Relaxed surfaces of BaFe4Sb12 (Im-3)

Miller indices refer to the conventional cell with roughly a = 9.2 Å. A slab's termination, or an adsorbate's site, needn't be the most stable one. Unless it was free, the lattice is the bulk crystal's, which may come from another functional.

A (100) slab (2 Ba, 8 Fe and 24 Sb atoms), relaxed in RPBE with the first 17 atoms held:
34
Lattice="9.3365 0 0 0 9.3365 0 0 0 23.6298" pbc="T T F"
Sb 0.001 1.46 6.614
Sb -0.001 7.876 6.614
Sb 1.495 4.667 6.652
Sb 7.841 4.669 6.652
Fe 2.262 2.364 7.458
Fe 7.076 2.366 7.458
Fe 2.261 6.971 7.458
Fe 7.075 6.972 7.458
Sb 6.166 0.001 8.07
Sb 4.668 3.195 8.132
Sb 4.668 6.142 8.132
Sb 3.171 9.335 8.07
Ba 0 0 9.812
Sb 1.522 3.162 9.812
Sb 7.814 3.162 9.812
Sb 1.522 6.175 9.812
Sb 7.814 6.175 9.812
Sb 4.668 3.155 11.255
Sb 4.668 6.182 11.255
Sb 3.168 0 11.364
Sb 6.168 0 11.364
Fe 2.318 2.338 12.193
Fe 7.018 2.338 12.193
Fe 2.318 6.998 12.193
Fe 7.018 6.998 12.193
Sb 1.485 4.668 12.813
Sb 7.852 4.668 12.813
Sb 0 1.453 12.887
Sb 0 7.884 12.887
Sb 3.152 1.466 14.492
Sb 6.183 1.466 14.492
Ba 4.668 4.668 14.491
Sb 3.154 7.87 14.492
Sb 6.184 7.87 14.492

A (100) slab (2 Ba, 8 Fe and 24 Sb atoms), relaxed in RPBE with the first 17 atoms held:
34
Lattice="9.3365 0 0 0 9.3365 0 0 0 23.6298" pbc="T T F"
Ba 4.668 4.668 6.602
Sb 3.152 1.466 6.668
Sb 6.183 1.465 6.669
Sb 3.153 7.871 6.669
Sb 6.184 7.871 6.668
Sb 0 1.454 8.261
Sb 1.489 4.668 8.337
Sb 7.847 4.668 8.337
Sb 0 7.883 8.261
Fe 2.334 2.334 8.984
Fe 7.002 2.334 8.984
Fe 2.334 7.002 8.984
Fe 7.002 7.002 8.984
Sb 3.162 0 9.796
Sb 6.175 0 9.796
Sb 4.668 3.146 9.812
Sb 4.668 6.191 9.812
Sb 1.514 3.2 11.324
Sb 7.823 3.2 11.324
Sb 1.514 6.137 11.324
Sb 7.823 6.137 11.324
Ba 0 0 11.411
Sb 4.668 3.195 13.01
Sb 4.668 6.142 13.01
Sb 6.162 0.001 13.077
Sb 3.175 9.335 13.077
Fe 2.257 2.367 13.683
Fe 7.081 2.369 13.684
Fe 2.256 6.968 13.684
Fe 7.08 6.969 13.683
Sb 1.498 4.667 14.5
Sb 7.839 4.669 14.5
Sb 0.001 1.467 14.557
Sb -0.001 7.87 14.557

A (100) slab with H added as an adsorbate (2 Ba, 8 Fe, 1 H and 24 Sb atoms, net moment 1 μB), relaxed in RPBE with the first 17 atoms held:
35
Lattice="9.3365 0 0 0 9.3365 0 0 0 23.6298" pbc="T T F"
Ba 4.668 4.668 6.602
Sb 3.152 1.466 6.668
Sb 6.183 1.465 6.669
Sb 3.153 7.871 6.669
Sb 6.184 7.871 6.668
Sb 0 1.454 8.261
Sb 1.489 4.668 8.337
Sb 7.847 4.668 8.337
Sb 0 7.883 8.261
Fe 2.334 2.334 8.984
Fe 7.002 2.334 8.984
Fe 2.334 7.002 8.984
Fe 7.002 7.002 8.984
Sb 3.162 0 9.796
Sb 6.175 0 9.796
Sb 4.668 3.146 9.812
Sb 4.668 6.191 9.812
Sb 1.539 3.172 11.335
Sb 7.835 3.203 11.32
Sb 1.51 6.117 11.326
Sb 7.821 6.134 11.321
Ba 9.334 9.327 11.404
Sb 3.157 0.029 13.038
Sb 4.638 3.202 12.987
Sb 4.669 6.152 13
Sb 6.154 0.018 13.104
Fe 2.271 2.362 13.694
Fe 7.074 2.383 13.678
Fe 2.258 6.979 13.682
Fe 7.085 6.979 13.684
Sb 1.523 4.654 14.442
Sb 0.024 1.491 14.506
Sb 7.853 4.678 14.501
Sb 0.01 7.886 14.573
H 3.129 1.908 14.888

A (100) slab with H added as an adsorbate (2 Ba, 8 Fe, 1 H and 24 Sb atoms), relaxed in RPBE with the first 17 atoms held:
35
Lattice="9.3365 0 0 0 9.3365 0 0 0 23.6298" pbc="T T F"
Sb 0.001 1.46 6.614
Sb -0.001 7.876 6.614
Sb 1.495 4.667 6.652
Sb 7.841 4.669 6.652
Fe 2.262 2.364 7.458
Fe 7.076 2.366 7.458
Fe 2.261 6.971 7.458
Fe 7.075 6.972 7.458
Sb 6.166 0.001 8.07
Sb 4.668 3.195 8.132
Sb 4.668 6.142 8.132
Sb 3.171 9.335 8.07
Ba 0 0 9.812
Sb 1.522 3.162 9.812
Sb 7.814 3.162 9.812
Sb 1.522 6.175 9.812
Sb 7.814 6.175 9.812
Sb 4.676 6.178 11.25
Sb 4.676 3.158 11.25
Sb 3.174 0 11.367
Sb 6.169 -0.001 11.358
Fe 7.016 2.322 12.136
Fe 7.017 7.013 12.136
Fe 2.319 2.347 12.195
Fe 2.319 6.989 12.195
Sb 1.521 4.668 12.809
Sb 9.326 1.461 12.866
Sb 9.326 7.873 12.865
Sb 7.814 4.666 12.97
Sb 6.206 1.473 14.442
Sb 6.206 7.86 14.442
Sb 3.174 1.465 14.482
Sb 3.173 7.873 14.483
Ba 4.708 4.669 14.56
H 7.573 4.667 14.757

A (100) slab with OH added as an adsorbate (2 Ba, 8 Fe, 1 H, 1 O and 24 Sb atoms, net moment 0.1 μB), relaxed in RPBE with the first 17 atoms held:
36
Lattice="9.3365 0 0 0 9.3365 0 0 0 23.6298" pbc="T T F"
Sb 0.001 1.46 6.614
Sb -0.001 7.876 6.614
Sb 1.495 4.667 6.652
Sb 7.841 4.669 6.652
Fe 2.262 2.364 7.458
Fe 7.076 2.366 7.458
Fe 2.261 6.971 7.458
Fe 7.075 6.972 7.458
Sb 6.166 0.001 8.07
Sb 4.668 3.195 8.132
Sb 4.668 6.142 8.132
Sb 3.171 9.335 8.07
Ba 0 0 9.812
Sb 1.522 3.162 9.812
Sb 7.814 3.162 9.812
Sb 1.522 6.175 9.812
Sb 7.814 6.175 9.812
Sb 6.167 0.007 11.343
Sb 4.674 3.166 11.269
Sb 4.676 6.173 11.272
Sb 3.169 0.003 11.356
Fe 7.02 7.008 12.139
Fe 2.309 2.344 12.193
Fe 7.017 2.339 12.15
Fe 2.314 6.996 12.194
Sb 1.506 4.67 12.818
Sb 9.321 1.467 12.865
Sb 7.795 4.668 12.898
Sb 9.324 7.882 12.873
Sb 6.148 1.448 14.409
Sb 6.14 7.889 14.408
Sb 3.119 1.472 14.502
Sb 3.119 7.867 14.503
Ba 4.747 4.661 14.7
O 7.384 4.65 15.048
H 7.758 5.478 15.404
